Relaxed point defects in Co21Cu6Al25Ge2 (Pmmm)

Each is one defect in a periodic cell, named by the atoms that it adds and removes. Nearby atoms may have rearranged, and its site needn't be the most stable one. Unless it was free, the lattice is the bulk crystal's, which may come from another functional.

One Co vacancy (Al50Co41Cu12Ge4, net moment 23.7 μB), relaxed in r2SCAN:
107
Lattice="-8.6107 0 8.5332 0 -8.6459 -8.5332 17.2213 -17.2917 -17.0663" pbc="T T T"
Al 15.78 -24.569 -24.107
Ge 12.918 -24.434 -21.331
Al 15.792 -21.615 -21.333
Co 11.492 -23.106 -19.882
Al 12.928 -21.611 -18.588
Cu 8.624 -23.117 -17.066
Cu 11.474 -23.02 -17.066
Cu 11.472 -20.173 -17.066
Cu 14.362 -20.137 -17.066
Co 11.476 -17.292 -17.066
Co 14.356 -17.292 -17.066
Co 17.187 -17.292 -17.066
Al 7.173 -21.615 -15.552
Al 7.176 -18.662 -15.575
Al 10.049 -18.662 -15.579
Al 12.916 -18.667 -15.612
Al 7.176 -15.921 -15.575
Al 10.049 -15.921 -15.579
Al 12.916 -15.917 -15.612
Al 10.037 -21.612 -15.54
Co 8.609 -23.075 -14.247
Co 8.61 -20.157 -14.244
Co 11.491 -20.148 -14.222
Co 5.689 -17.292 -14.169
Co 8.611 -17.292 -14.183
Co 11.517 -17.292 -14.159
Co 11.491 -14.436 -14.222
Co 14.34 -14.442 -14.224
Al 7.207 -18.737 -12.799
Al 10.014 -18.745 -12.797
Al 7.207 -15.846 -12.799
Al 10.014 -15.838 -12.797
Al 7.181 -12.969 -12.8
Al 10.042 -12.969 -12.8
Al 12.912 -12.969 -12.8
Co 5.699 -17.292 -11.459
Co 11.526 -17.292 -11.486
Co 2.881 -20.148 -11.377
Co 5.729 -20.142 -11.376
Co 8.628 -17.292 -11.394
Co 2.881 -14.436 -11.377
Co 5.729 -14.442 -11.376
Co 8.609 -14.429 -11.353
Co 8.61 -11.511 -11.356
Al 4.317 -12.972 -10.055
Al 10.037 -12.967 -10.06
Al 4.305 -18.667 -9.988
Al 7.169 -18.661 -10.026
Al 4.305 -15.917 -9.988
Al 7.169 -15.923 -10.026
Al 10.071 -15.945 -9.989
Al 7.173 -12.969 -10.047
Cu 2.861 -14.411 -8.533
Cu 5.752 -14.446 -8.533
Cu 2.863 -11.564 -8.533
Cu 0.013 -11.466 -8.533
Cu 5.734 -11.476 -8.533
Cu 8.611 -11.483 -8.533
Co 5.778 -8.646 -8.533
Co 8.611 -8.646 -8.533
Al 1.46 -9.992 -7.077
Al 4.28 -9.992 -7.11
Al 1.46 -7.299 -7.077
Al 4.28 -7.3 -7.11
Al -1.438 -12.969 -7.019
Al 1.426 -12.971 -7.007
Al 4.317 -12.972 -7.011
Al -1.442 -10.015 -7.041
Co -0.001 -14.427 -5.711
Co -0.001 -11.509 -5.714
Co 2.881 -11.477 -5.718
Co 5.73 -11.494 -5.696
Co 0.018 -8.646 -5.672
Co 2.881 -5.815 -5.718
Co 5.73 -5.798 -5.696
Co -2.911 -8.646 -5.608
Co 2.916 -8.646 -5.58
Ge -4.303 -10.149 -4.265
Al -1.404 -10.091 -4.267
Al 1.403 -10.099 -4.269
Ge 4.307 -10.149 -4.268
Al -1.404 -7.2 -4.267
Al 1.403 -7.192 -4.269
Ge 4.307 -7.142 -4.268
Al 1.431 -4.323 -4.267
Al 4.302 -4.323 -4.267
Co -2.921 -8.646 -2.897
Co 0.001 -8.646 -2.883
Co 2.907 -8.646 -2.908
Co -5.729 -11.477 -2.815
Co -2.881 -11.494 -2.837
Co -2.881 -5.798 -2.837
Co -0.001 -5.781 -2.823
Co -0.001 -2.863 -2.819
Al -1.434 -10.016 -1.491
Al 1.438 -10.017 -1.488
Al -1.434 -7.275 -1.491
Al 1.438 -7.275 -1.488
Al -1.438 -4.323 -1.514
Al 1.426 -4.325 -1.527
Al -4.33 -9.992 -1.423
Al -4.33 -7.3 -1.423
Cu -2.876 -5.816 0
Cu 0 -5.808 0
Al -4.293 -4.32 1.522
Co -2.882 -2.85 2.842
Al -7.15 -1.347 7.077
